Relaxed structures from a DFT study of B on Ga's site next to Li on Ga's site in GaN (P63mc)

They can include metastable forms and reference structures, such as a clean host or a free molecule. Learned potentials proposed many of the starting structures, and made any amorphous part.

A periodic cell (BGa148LiN150, charge -2), relaxed in DD-r2SCAN (18.4% exact exchange):
300
Lattice="15.8551 0 0 -7.9275 13.7309 0 0 0 15.4707" pbc="T T T"
Ga 7.925 4.577 -0.001
Ga -4.751 10.067 -0.002
Ga -0.002 12.815 -0.001
N 0 1.816 1.948
N 3.17 1.833 1.939
N 6.34 1.832 1.946
N 9.51 1.83 1.946
N 12.681 1.829 1.944
N -1.601 4.582 1.943
N 1.597 4.602 1.895
N 4.761 4.578 1.938
N 7.925 4.578 1.947
N 11.093 4.578 1.944
N -3.168 7.325 1.937
N 0.018 7.316 1.889
N 3.16 7.319 1.893
N 6.341 7.324 1.94
N 9.513 7.322 1.943
N -4.755 10.068 1.947
N -1.583 10.068 1.94
N 1.586 10.073 1.939
N 4.756 10.066 1.943
N 7.928 10.067 1.945
N -6.34 12.811 1.946
N -3.169 12.816 1.944
N -0.001 12.816 1.947
N 3.169 12.814 1.946
N 6.339 12.81 1.944
Ga 0.007 3.669 2.513
Ga 3.157 3.674 2.548
Ga -1.573 6.404 2.546
Ga 1.581 0.919 2.57
Ga 4.749 0.92 2.574
Ga 7.925 0.917 2.578
Ga 11.101 0.917 2.574
Ga 14.275 0.918 2.57
Ga 6.337 3.664 2.577
Ga 9.513 3.664 2.576
Ga 12.689 3.665 2.57
Ga 1.587 6.402 2.557
Ga 4.744 6.409 2.553
Ga 7.926 6.409 2.576
Ga 11.105 6.407 2.571
Ga -3.167 9.15 2.573
Ga 0.004 9.138 2.551
Ga 3.168 9.142 2.554
Ga 6.341 9.153 2.575
Ga 9.514 9.152 2.576
Ga -4.757 11.9 2.576
Ga -1.586 11.897 2.576
Ga 1.585 11.898 2.578
Ga 4.757 11.898 2.575
Ga 7.927 11.902 2.574
N 1.588 0.916 4.522
N 4.755 0.917 4.523
N 7.925 0.916 4.525
N 11.095 0.914 4.522
N 14.268 0.914 4.521
N 0.003 3.665 4.488
N 3.17 3.665 4.505
N 6.338 3.664 4.526
N 9.511 3.663 4.524
N 12.683 3.663 4.522
N -1.581 6.412 4.503
N 1.587 6.412 4.507
N 4.753 6.41 4.507
N 7.926 6.41 4.524
N 11.1 6.41 4.521
N -3.169 9.153 4.522
N 0.001 9.152 4.505
N 3.17 9.151 4.507
N 6.341 9.153 4.524
N 9.513 9.153 4.524
N -4.756 11.899 4.524
N -1.587 11.899 4.524
N 1.584 11.898 4.526
N 4.755 11.898 4.523
N 7.927 11.899 4.522
Ga 0 1.843 5.145
Ga -1.574 4.577 5.142
Ga 1.58 4.575 5.139
Ga 0 7.322 5.145
Ga 3.169 7.322 5.147
Ga 3.167 1.84 5.154
Ga 6.338 1.833 5.158
Ga 9.513 1.832 5.157
Ga 12.686 1.832 5.153
Ga 4.745 4.58 5.154
Ga 7.925 4.578 5.158
Ga 11.102 4.578 5.155
Ga -3.162 7.319 5.153
Ga 6.335 7.321 5.157
Ga 9.515 7.322 5.159
Ga -4.754 10.069 5.157
Ga -1.58 10.065 5.155
Ga 1.585 10.062 5.153
Ga 4.751 10.066 5.156
Ga 7.927 10.07 5.158
Ga -6.343 12.82 5.156
Ga -3.172 12.818 5.159
Ga -0.002 12.815 5.158
Ga 3.171 12.815 5.157
Ga 6.342 12.818 5.156
N 0 1.841 7.093
N 3.17 1.843 7.101
N 6.338 1.833 7.104
N 9.511 1.831 7.102
N 12.682 1.83 7.094
N -1.578 4.58 7.093
N 1.583 4.579 7.08
N 4.747 4.582 7.105
N 7.925 4.578 7.104
N 11.098 4.579 7.099
N -3.164 7.32 7.1
N 0.001 7.326 7.084
N 3.172 7.325 7.088
N 6.336 7.321 7.106
N 9.514 7.322 7.105
N -4.754 10.069 7.103
N -1.58 10.066 7.104
N 1.585 10.064 7.104
N 4.751 10.066 7.104
N 7.927 10.069 7.104
N -6.342 12.817 7.1
N -3.171 12.818 7.105
N -0.002 12.816 7.104
N 3.17 12.815 7.102
N 6.341 12.815 7.1
Ga 1.581 0.924 7.738
Ga 4.747 0.923 7.743
Ga 7.925 0.918 7.739
Ga 11.101 0.918 7.738
Ga 14.273 0.923 7.737
Ga 6.333 3.667 7.738
Ga 9.515 3.664 7.739
Ga 12.692 3.664 7.733
Ga -1.571 6.406 7.749
Ga 1.584 6.405 7.721
Ga 7.925 6.409 7.741
Ga 11.106 6.407 7.743
Ga -3.167 9.149 7.74
Ga 6.34 9.154 7.739
Ga 9.514 9.154 7.74
Ga -4.759 11.902 7.741
Ga -1.587 11.897 7.741
Ga 1.585 11.897 7.736
Ga 4.757 11.9 7.74
Ga 7.927 11.905 7.741
Ga 0.01 3.671 7.765
Ga 3.152 3.674 7.759
Ga 4.743 6.412 7.753
Ga 0.002 9.139 7.751
Ga 3.168 9.142 7.75
N 1.587 6.418 9.634
N 1.589 0.917 9.668
N 4.747 0.923 9.687
N 7.922 0.917 9.682
N 11.094 0.914 9.68
N 14.267 0.918 9.668
N 0.023 3.679 9.699
N 3.144 3.685 9.702
N 6.335 3.667 9.68
N 9.51 3.664 9.681
N 12.683 3.658 9.663
N -1.557 6.418 9.687
N 4.735 6.418 9.702
N 7.923 6.412 9.687
N 11.109 6.409 9.686
N 0.005 9.135 9.7
N 3.167 9.136 9.698
N -3.167 9.151 9.682
N 6.341 9.154 9.683
N 9.515 9.154 9.684
N -4.757 11.899 9.682
N -1.587 11.895 9.686
N 1.583 11.898 9.679
N 4.754 11.894 9.683
N 7.928 11.902 9.683
Ga 6.334 1.836 10.318
Ga 9.513 1.833 10.318
Ga 12.691 1.836 10.318
Ga 3.15 1.854 10.326
Ga 4.74 4.578 10.329
Ga 7.924 4.577 10.319
Ga 11.111 4.571 10.323
Ga -3.143 7.313 10.331
Ga 6.328 7.323 10.323
Ga 9.52 7.32 10.321
Ga -4.75 10.068 10.319
Ga -1.578 10.056 10.322
Ga 1.585 10.067 10.32
Ga 4.749 10.062 10.322
Ga 7.927 10.073 10.319
Ga -6.343 12.83 10.324
Ga -3.175 12.821 10.32
Ga -0.002 12.815 10.316
Ga 3.171 12.816 10.317
Ga 6.342 12.828 10.325
Ga 0.002 1.847 10.362
Ga -1.578 4.57 10.36
Ga 1.566 4.646 10.429
Ga 0.046 7.29 10.367
Ga 3.121 7.298 10.371
N 0.003 1.764 12.236
N -1.659 4.605 12.227
N 6.336 1.834 12.261
N 9.505 1.828 12.262
N 12.675 1.825 12.256
N 3.148 1.89 12.266
N 4.768 4.579 12.261
N 7.921 4.577 12.261
N 11.079 4.572 12.261
N 1.679 4.932 12.325
N 0.234 7.205 12.331
N 2.983 7.245 12.339
N -3.118 7.327 12.269
N 6.301 7.318 12.266
N 9.518 7.319 12.264
N -1.549 10.036 12.266
N 4.729 10.036 12.265
N -4.743 10.063 12.263
N 1.585 10.078 12.258
N 7.925 10.063 12.263
N -6.326 12.804 12.264
N -3.167 12.822 12.265
N -0.003 12.815 12.259
N 3.164 12.811 12.26
N 6.323 12.794 12.263
Ga 1.552 0.947 12.885
Ga 4.727 0.945 12.889
Ga 7.919 0.916 12.893
Ga 11.105 0.919 12.891
Ga 14.301 0.944 12.88
Li 0.007 3.716 12.89
Ga 6.33 3.668 12.894
Ga 9.511 3.665 12.893
Ga 12.719 3.674 12.881
Ga 3.096 3.769 12.888
Ga -1.482 6.338 12.883
B 1.62 6.379 12.862
Ga 4.679 6.398 12.887
Ga 7.913 6.408 12.889
Ga 11.136 6.401 12.883
Ga -3.152 9.14 12.894
Ga 0.053 9.081 12.889
Ga 3.129 9.108 12.896
Ga 6.332 9.15 12.893
Ga 9.518 9.152 12.891
Ga -4.755 11.899 12.894
Ga -1.579 11.884 12.891
Ga 1.582 11.898 12.894
Ga 4.747 11.884 12.891
Ga 7.927 11.911 12.886
N 1.601 6.416 14.567
N 1.588 0.908 14.839
N 4.752 0.918 14.836
N 7.923 0.915 14.84
N 11.094 0.913 14.839
N 14.264 0.908 14.837
N 3.175 3.668 14.832
N 6.343 3.662 14.841
N 9.507 3.662 14.841
N 12.673 3.658 14.837
N -1.576 6.407 14.831
N 4.756 6.407 14.831
N 7.926 6.41 14.836
N 11.104 6.409 14.834
N -3.168 9.154 14.84
N 0.008 9.152 14.831
N 3.168 9.158 14.837
N 6.342 9.154 14.838
N 9.515 9.154 14.838
N -4.754 11.895 14.841
N -1.585 11.896 14.837
N 1.583 11.902 14.839
N 4.752 11.893 14.839
N 7.928 11.897 14.837
N -0.006 3.658 14.912
Ga 0 1.866 15.438
Ga -1.558 4.554 15.435
Ga 1.548 4.595 15.352
Ga 0.041 7.291 15.381
Ga 3.134 7.3 15.391
Ga 3.155 1.844 15.454
Ga 6.335 1.833 15.468
Ga 9.513 1.832 15.468
Ga 12.692 1.834 15.459
Ga 4.746 4.576 15.46
Ga 11.106 4.574 15.462
Ga -3.15 7.313 15.454
Ga 6.334 7.321 15.462
Ga 9.519 7.32 15.462
Ga -1.578 10.059 15.461
Ga 1.585 10.069 15.464
Ga 4.752 10.064 15.466
Ga 7.928 10.071 15.467
Ga -6.343 12.823 15.464
Ga -3.173 12.819 15.464
Ga 3.172 12.816 15.468
Ga 6.341 12.822 15.461

A periodic cell (BGa148LiN150, charge -1, net moment 1 μB), relaxed in r2SCAN:
300
Lattice="15.919 0 0 -7.9595 13.7863 0 0 0 15.5531" pbc="T T T"
Ga 6.379 1.838 -0.001
Ga 9.617 1.846 0.006
B 12.718 1.779 0.009
Ga -0.093 1.9 0.001
Ga 11.16 4.542 0.027
Ga 4.774 4.593 0.001
Ga 7.962 4.595 0.005
Li -1.444 4.683 0.047
Ga 3.176 7.349 -0.001
Ga 9.572 7.336 0.001
Ga 6.373 7.352 0.002
Ga -4.779 10.117 0.004
Ga 1.603 10.129 0.001
Ga 4.778 10.108 0.003
Ga 7.952 10.126 0
Ga -6.385 12.88 0.004
Ga -3.19 12.871 0
Ga 0.008 12.873 0.003
Ga 3.228 12.899 0.01
Ga 6.32 12.925 0.005
N 12.728 1.818 1.672
N 3.177 1.837 1.95
N -0.01 1.838 1.951
N 6.37 1.837 1.953
N 9.554 1.839 1.951
N -1.598 4.593 2.006
N 1.594 4.597 1.951
N 4.778 4.594 1.956
N 7.96 4.594 1.956
N 11.14 4.589 1.957
N 9.556 7.349 1.954
N -3.188 7.361 1.956
N 0 7.358 1.952
N 3.185 7.354 1.954
N 6.371 7.352 1.956
N -4.779 10.115 1.958
N -1.593 10.114 1.953
N 1.595 10.117 1.954
N 4.777 10.107 1.955
N 7.958 10.112 1.954
N -6.371 12.867 1.957
N -3.186 12.869 1.955
N 0 12.868 1.955
N 3.187 12.865 1.952
N 6.361 12.864 1.951
Ga 11.177 0.937 2.522
Ga 14.296 0.94 2.515
Ga 12.77 3.652 2.494
Ga 1.575 0.926 2.581
Ga 4.769 0.922 2.586
Ga 7.964 0.919 2.588
Ga -0.03 3.695 2.564
Ga 3.173 3.679 2.586
Ga 6.366 3.676 2.593
Ga 9.553 3.676 2.593
Ga -1.597 6.401 2.566
Ga 1.582 6.43 2.583
Ga 4.773 6.433 2.591
Ga 7.964 6.433 2.593
Ga 11.157 6.43 2.587
Ga -3.184 9.187 2.589
Ga -0.002 9.185 2.585
Ga 3.181 9.189 2.591
Ga 6.369 9.19 2.593
Ga 9.552 9.19 2.589
Ga -1.594 11.948 2.59
Ga 4.777 11.944 2.591
Ga -4.78 11.951 2.593
Ga 1.593 11.952 2.591
Ga 7.955 11.954 2.588
N 1.588 0.917 4.54
N 4.774 0.921 4.544
N 7.961 0.919 4.543
N 11.155 0.924 4.495
N 14.308 0.925 4.493
N 12.723 3.649 4.497
N 0.009 3.672 4.542
N 3.185 3.676 4.544
N 6.368 3.676 4.548
N 9.547 3.676 4.543
N -1.595 6.443 4.547
N 1.592 6.434 4.544
N 4.777 6.434 4.546
N 7.96 6.432 4.548
N 11.144 6.43 4.544
N -3.186 9.194 4.547
N 0.001 9.195 4.544
N 3.184 9.192 4.547
N 6.367 9.19 4.548
N 9.549 9.19 4.546
N -4.778 11.95 4.549
N 4.774 11.944 4.541
N 7.956 11.949 4.543
N -1.593 11.951 4.546
N 1.592 11.951 4.544
Ga -1.6 4.588 5.133
Ga -0.012 1.841 5.157
Ga 3.177 1.839 5.18
Ga 6.367 1.837 5.184
Ga 9.561 1.835 5.164
Ga 12.733 1.84 5.17
Ga 1.586 4.592 5.178
Ga 4.773 4.594 5.183
Ga 7.961 4.594 5.187
Ga 11.154 4.583 5.161
Ga 9.556 7.349 5.184
Ga -3.18 7.351 5.18
Ga -0.006 7.35 5.177
Ga 3.18 7.35 5.181
Ga 6.368 7.351 5.185
Ga -4.776 10.11 5.184
Ga -1.592 10.109 5.182
Ga 1.591 10.111 5.182
Ga 4.775 10.11 5.186
Ga 7.959 10.112 5.185
Ga -6.371 12.871 5.182
Ga -3.186 12.869 5.184
Ga 0 12.868 5.184
Ga 3.186 12.876 5.164
Ga 6.363 12.879 5.161
N -0.006 1.835 7.12
N 3.181 1.837 7.137
N 6.368 1.837 7.14
N 9.554 1.836 7.124
N 12.733 1.835 7.127
N -1.597 4.592 7.11
N 1.59 4.594 7.137
N 4.776 4.594 7.138
N 7.962 4.593 7.142
N 11.144 4.592 7.124
N -3.187 7.352 7.139
N -0.001 7.354 7.136
N 3.185 7.353 7.136
N 6.369 7.352 7.14
N 9.552 7.351 7.14
N -4.778 10.111 7.139
N -1.593 10.111 7.137
N 1.592 10.112 7.138
N 4.776 10.112 7.141
N 7.959 10.111 7.14
N -6.371 12.868 7.139
N -3.185 12.868 7.139
N 0 12.868 7.14
N 3.184 12.87 7.123
N 6.366 12.869 7.121
Ga 1.583 0.923 7.775
Ga 4.772 0.92 7.779
Ga 7.963 0.921 7.777
Ga 11.143 0.918 7.768
Ga 14.328 0.918 7.765
Ga -0.01 3.675 7.765
Ga 3.18 3.676 7.776
Ga 6.367 3.675 7.778
Ga 9.559 3.673 7.775
Ga 12.739 3.678 7.763
Ga -1.593 6.424 7.767
Ga 1.59 6.432 7.773
Ga 4.774 6.433 7.777
Ga 7.962 6.433 7.779
Ga 11.145 6.427 7.775
Ga -3.184 9.189 7.776
Ga -0.001 9.189 7.776
Ga 3.182 9.19 7.777
Ga 6.368 9.191 7.779
Ga 9.552 9.19 7.779
Ga -4.779 11.949 7.778
Ga -1.593 11.948 7.778
Ga 1.595 11.95 7.775
Ga 4.776 11.954 7.773
Ga 7.954 11.952 7.776
N 1.583 0.923 9.731
N 4.773 0.921 9.734
N 7.965 0.922 9.735
N 11.141 0.916 9.72
N 14.327 0.915 9.715
N -0.008 3.673 9.727
N 3.183 3.675 9.728
N 6.369 3.675 9.733
N 9.559 3.671 9.737
N 12.737 3.674 9.718
N -1.592 6.426 9.726
N 1.593 6.434 9.723
N 4.776 6.433 9.731
N 7.962 6.432 9.733
N 11.143 6.423 9.732
N -3.185 9.191 9.729
N 0 9.193 9.729
N 3.184 9.192 9.73
N 6.368 9.191 9.733
N 9.551 9.189 9.734
N -4.779 11.95 9.732
N -1.592 11.949 9.732
N 1.597 11.952 9.733
N 4.776 11.954 9.734
N 7.953 11.951 9.734
Ga 12.737 1.835 10.344
Ga -0.014 1.837 10.384
Ga 3.176 1.839 10.375
Ga 6.368 1.837 10.374
Ga 9.562 1.833 10.383
Ga -1.597 4.591 10.388
Ga 1.585 4.594 10.366
Ga 4.773 4.594 10.371
Ga 7.964 4.592 10.37
Ga 11.157 4.587 10.382
Ga -3.181 7.349 10.37
Ga -0.002 7.349 10.369
Ga 9.557 7.348 10.375
Ga 3.181 7.351 10.37
Ga 6.368 7.351 10.371
Ga -4.775 10.11 10.373
Ga -1.593 10.108 10.373
Ga 1.591 10.111 10.372
Ga 4.775 10.112 10.368
Ga 7.96 10.112 10.374
Ga -6.372 12.872 10.373
Ga -3.186 12.868 10.373
Ga 0.001 12.867 10.371
Ga 3.185 12.875 10.38
Ga 6.366 12.879 10.384
N -0.032 1.827 12.335
N 3.171 1.837 12.329
N 6.372 1.835 12.329
N 9.574 1.828 12.347
N 12.733 1.827 12.276
N -1.609 4.584 12.347
N 1.59 4.599 12.308
N 4.777 4.594 12.323
N 7.966 4.591 12.323
N 11.168 4.574 12.348
N 9.56 7.345 12.33
N -3.188 7.353 12.312
N 0.003 7.353 12.311
N 3.186 7.354 12.322
N 6.372 7.351 12.325
N -4.777 10.113 12.324
N -1.593 10.11 12.325
N 1.594 10.118 12.325
N 4.777 10.112 12.321
N 7.96 10.115 12.329
N -6.373 12.87 12.324
N -3.186 12.868 12.325
N 0.001 12.868 12.325
N 3.188 12.886 12.342
N 6.361 12.888 12.346
Ga 1.566 0.926 12.977
Ga 4.768 0.922 12.966
Ga 7.969 0.918 12.968
Ga 11.189 0.938 13.004
Ga 14.282 0.946 13.016
Ga 12.758 3.619 12.989
Ga 0.001 3.678 13.002
Ga 3.173 3.681 12.967
Ga 6.368 3.676 12.963
Ga 9.559 3.674 12.966
Ga -1.593 6.436 13.005
Ga 1.586 6.431 12.964
Ga 4.775 6.433 12.964
Ga 7.965 6.431 12.965
Ga 11.162 6.421 12.969
Ga -3.185 9.184 12.97
Ga 0 9.185 12.968
Ga 3.183 9.19 12.963
Ga 6.369 9.191 12.963
Ga 9.554 9.189 12.965
Ga -1.593 11.947 12.965
Ga 4.776 11.947 12.966
Ga -4.782 11.951 12.965
Ga 1.597 11.956 12.966
Ga 7.953 11.959 12.969
N 1.534 0.917 14.925
N 4.771 0.926 14.919
N 8.004 0.928 14.922
N 12.542 3.246 14.945
N 0.051 3.647 14.885
N 3.196 3.68 14.915
N 6.376 3.676 14.915
N 9.55 3.672 14.915
N 1.595 6.438 14.912
N 4.781 6.435 14.917
N 7.967 6.431 14.917
N 11.168 6.383 14.923
N -1.596 6.512 14.891
N -3.2 9.208 14.918
N 0.018 9.221 14.917
N 3.188 9.195 14.915
N 6.37 9.191 14.915
N 9.547 9.188 14.919
N 4.776 11.942 14.914
N -4.789 11.958 14.918
N -1.589 11.959 14.917
N 1.622 11.992 14.919
N 7.924 11.983 14.922
N 11.347 1.02 14.996
N 14.082 1.037 15.003
Ga 3.148 1.843 15.546
Ga 1.558 4.583 15.543
Ga -0.025 7.343 15.542
Ga -1.593 10.107 15.549
Ga -3.149 7.34 15.55

A periodic cell (BGa148LiN150, charge -2), relaxed in r2SCAN:
300
Lattice="15.919 0 0 -7.9595 13.7863 0 0 0 15.5531" pbc="T T T"
Ga 7.957 4.596 -0.001
Ga -4.77 10.108 -0.001
Ga -0.002 12.867 -0.001
N 3.182 1.841 1.948
N 1.603 4.62 1.905
N 4.78 4.596 1.947
N 0.018 7.345 1.898
N 3.172 7.348 1.902
N -3.181 7.355 1.946
N 6.366 7.353 1.949
N -1.589 10.108 1.949
N 1.592 10.113 1.948
N 0 1.824 1.958
N 6.366 1.839 1.955
N 9.549 1.838 1.955
N 12.733 1.837 1.953
N -1.607 4.6 1.952
N 7.957 4.596 1.956
N 11.139 4.596 1.953
N 9.552 7.352 1.952
N -4.774 10.108 1.956
N 4.775 10.107 1.952
N 7.96 10.108 1.954
N -6.366 12.863 1.955
N -3.182 12.868 1.953
N -0.001 12.867 1.956
N 3.182 12.866 1.955
N 6.365 12.862 1.953
Ga 0.007 3.684 2.53
Ga 1.587 0.923 2.585
Ga 4.768 0.924 2.588
Ga 7.957 0.92 2.592
Ga 11.146 0.921 2.589
Ga 14.332 0.922 2.585
Ga 3.17 3.689 2.563
Ga 6.362 3.679 2.591
Ga 9.552 3.678 2.59
Ga 12.74 3.68 2.586
Ga -1.579 6.43 2.561
Ga 1.593 6.427 2.572
Ga 4.763 6.435 2.567
Ga 7.958 6.435 2.59
Ga 11.15 6.433 2.586
Ga -3.18 9.186 2.587
Ga 0.004 9.175 2.566
Ga 3.18 9.179 2.568
Ga 6.367 9.19 2.59
Ga 9.552 9.189 2.59
Ga -4.776 11.949 2.59
Ga -1.593 11.945 2.59
Ga 1.592 11.946 2.592
Ga 4.776 11.946 2.589
Ga 7.959 11.95 2.588
N 1.594 0.92 4.546
N 4.774 0.92 4.546
N 7.957 0.919 4.548
N 11.14 0.918 4.545
N 14.326 0.918 4.545
N 0.003 3.68 4.513
N 3.182 3.68 4.528
N 6.364 3.679 4.549
N 9.549 3.677 4.547
N 12.735 3.677 4.546
N -1.587 6.438 4.527
N 1.593 6.437 4.531
N 4.772 6.436 4.53
N 7.958 6.436 4.547
N 11.145 6.436 4.544
N -3.182 9.19 4.545
N 0.001 9.189 4.528
N 3.183 9.188 4.53
N 6.367 9.19 4.547
N 9.552 9.19 4.547
N -4.775 11.947 4.547
N -1.593 11.947 4.547
N 1.59 11.946 4.548
N 4.774 11.946 4.546
N 7.959 11.947 4.545
Ga 3.18 1.848 5.184
Ga 6.363 1.84 5.187
Ga 9.551 1.839 5.186
Ga 12.737 1.84 5.182
Ga 0 1.851 5.175
Ga -1.581 4.596 5.172
Ga 1.586 4.593 5.169
Ga 4.765 4.599 5.183
Ga 7.957 4.596 5.187
Ga 11.146 4.596 5.184
Ga -3.175 7.348 5.182
Ga 0 7.351 5.174
Ga 3.182 7.352 5.176
Ga 6.361 7.35 5.185
Ga 9.554 7.352 5.187
Ga -4.773 10.109 5.186
Ga -1.587 10.105 5.183
Ga 1.591 10.102 5.181
Ga 4.77 10.107 5.184
Ga 7.959 10.111 5.186
Ga -6.368 12.871 5.185
Ga -3.185 12.869 5.187
Ga -0.002 12.867 5.187
Ga 3.184 12.867 5.185
Ga 6.368 12.87 5.185
N 0 1.849 7.132
N 6.364 1.84 7.14
N 9.549 1.839 7.139
N 12.733 1.838 7.131
N 3.183 1.85 7.138
N -1.584 4.598 7.132
N 1.589 4.598 7.119
N 4.766 4.601 7.142
N 7.957 4.597 7.14
N 11.142 4.597 7.136
N -3.177 7.35 7.137
N 0.001 7.355 7.121
N 3.185 7.355 7.125
N 6.361 7.35 7.142
N 9.553 7.352 7.142
N -4.773 10.109 7.14
N -1.586 10.107 7.14
N 1.591 10.104 7.14
N 4.77 10.107 7.14
N 7.959 10.11 7.141
N -6.368 12.868 7.137
N -3.184 12.87 7.142
N -0.002 12.867 7.14
N 3.183 12.867 7.139
N 6.367 12.867 7.137
Ga 1.588 0.927 7.781
Ga 4.766 0.926 7.785
Ga 7.957 0.922 7.781
Ga 11.146 0.922 7.781
Ga 14.331 0.926 7.78
Ga 0.01 3.685 7.809
Ga 3.165 3.689 7.802
Ga 6.359 3.681 7.78
Ga 9.553 3.679 7.781
Ga 12.743 3.679 7.776
Ga -1.578 6.432 7.792
Ga 1.59 6.431 7.764
Ga 4.762 6.438 7.795
Ga 7.957 6.435 7.783
Ga 11.151 6.433 7.785
Ga -3.18 9.186 7.782
Ga 0.002 9.176 7.793
Ga 3.181 9.179 7.792
Ga 6.365 9.191 7.781
Ga 9.553 9.191 7.782
Ga -1.594 11.945 7.783
Ga 1.592 11.945 7.778
Ga 4.776 11.948 7.782
Ga -4.778 11.95 7.783
Ga 7.959 11.952 7.784
N 1.595 0.921 9.72
N 4.766 0.927 9.738
N 7.954 0.921 9.733
N 11.139 0.918 9.731
N 14.324 0.921 9.72
N 6.36 3.682 9.731
N 9.549 3.679 9.731
N 12.734 3.673 9.714
N -1.564 6.444 9.738
N 1.594 6.444 9.685
N 7.955 6.438 9.737
N 11.154 6.435 9.737
N -3.18 9.188 9.732
N 3.18 9.173 9.749
N 6.366 9.191 9.733
N 9.553 9.191 9.734
N -4.776 11.947 9.732
N -1.594 11.943 9.737
N 1.59 11.946 9.73
N 4.773 11.943 9.734
N 7.96 11.95 9.734
N 0.022 3.694 9.753
N 3.157 3.7 9.753
N 4.754 6.444 9.752
N 0.005 9.172 9.75
Ga 6.359 1.843 10.374
Ga 9.551 1.84 10.374
Ga 12.742 1.843 10.374
Ga 0.002 1.853 10.419
Ga 3.163 1.861 10.382
Ga -1.585 4.589 10.417
Ga 4.759 4.596 10.384
Ga 7.956 4.595 10.374
Ga 11.156 4.59 10.379
Ga -3.156 7.343 10.387
Ga 0.046 7.32 10.423
Ga 3.134 7.327 10.428
Ga 9.558 7.35 10.376
Ga 6.353 7.352 10.379
Ga -4.769 10.109 10.375
Ga -1.584 10.097 10.378
Ga 1.592 10.107 10.376
Ga 4.768 10.103 10.378
Ga 7.959 10.113 10.375
Ga -6.368 12.882 10.38
Ga -3.188 12.872 10.376
Ga -0.002 12.867 10.372
Ga 3.184 12.868 10.373
Ga 6.367 12.879 10.38
Ga 1.573 4.665 10.486
N 0.003 1.777 12.302
N 6.361 1.841 12.325
N 9.544 1.836 12.326
N 12.727 1.833 12.321
N 3.159 1.898 12.331
N -1.661 4.621 12.293
N 4.786 4.597 12.326
N 7.952 4.596 12.325
N 11.124 4.59 12.325
N 6.327 7.348 12.33
N 9.556 7.348 12.328
N -3.13 7.356 12.333
N -4.762 10.104 12.327
N -1.556 10.076 12.33
N 1.592 10.118 12.322
N 4.748 10.076 12.329
N 7.957 10.104 12.327
N 6.349 12.846 12.328
N -6.352 12.856 12.328
N -3.18 12.874 12.329
N -0.003 12.867 12.323
N 3.177 12.863 12.324
N 1.682 4.953 12.392
N 0.238 7.23 12.397
N 2.992 7.272 12.404
Ga 14.36 0.948 12.949
B 1.626 6.403 12.928
Ga 4.746 0.95 12.958
Ga 7.951 0.92 12.962
Ga 11.151 0.923 12.96
Ga 1.557 0.951 12.954
Li 0.01 3.732 12.958
Ga 6.356 3.683 12.963
Ga 9.549 3.68 12.962
Ga 12.772 3.69 12.95
Ga 3.107 3.785 12.957
Ga -1.489 6.363 12.952
Ga 4.698 6.424 12.956
Ga 7.945 6.434 12.958
Ga 11.181 6.427 12.952
Ga 0.053 9.116 12.958
Ga 3.142 9.144 12.965
Ga -3.165 9.177 12.963
Ga 6.357 9.187 12.962
Ga 9.557 9.189 12.96
Ga -4.774 11.947 12.963
Ga -1.586 11.932 12.96
Ga 1.589 11.946 12.963
Ga 4.767 11.932 12.961
Ga 7.959 11.958 12.955
N 1.607 6.44 14.64
N 1.594 0.912 14.916
N 4.771 0.922 14.914
N 7.955 0.919 14.918
N 11.139 0.917 14.917
N 14.323 0.912 14.915
N 3.187 3.683 14.91
N 6.368 3.677 14.918
N 9.546 3.677 14.919
N 12.725 3.673 14.915
N -1.582 6.431 14.908
N 4.775 6.433 14.908
N 7.958 6.435 14.914
N 11.149 6.434 14.911
N -3.181 9.191 14.917
N 0.008 9.189 14.909
N 3.181 9.194 14.915
N 6.368 9.191 14.916
N 9.553 9.19 14.916
N -4.774 11.944 14.919
N -1.592 11.944 14.915
N 4.771 11.942 14.917
N 7.96 11.946 14.914
N 1.589 11.95 14.917
N -0.006 3.673 14.984
Ga 1.553 4.613 15.436
Ga 12.744 1.842 15.542
Ga 0 1.875 15.522
Ga 3.167 1.852 15.537
Ga -1.563 4.572 15.519
Ga 4.765 4.594 15.543
Ga 11.152 4.592 15.545
Ga -3.163 7.343 15.537
Ga 0.042 7.319 15.463
Ga 3.146 7.328 15.473
Ga 9.558 7.349 15.545
Ga 6.359 7.351 15.545
Ga -1.584 10.1 15.544
Ga 1.591 10.109 15.547
Ga 4.771 10.105 15.549
Ga 7.96 10.112 15.549
Ga -6.369 12.876 15.547
Ga -3.186 12.87 15.547
Ga 6.367 12.875 15.544
Ga 6.36 1.84 15.551
Ga 9.551 1.839 15.551
Ga 3.185 12.868 15.551
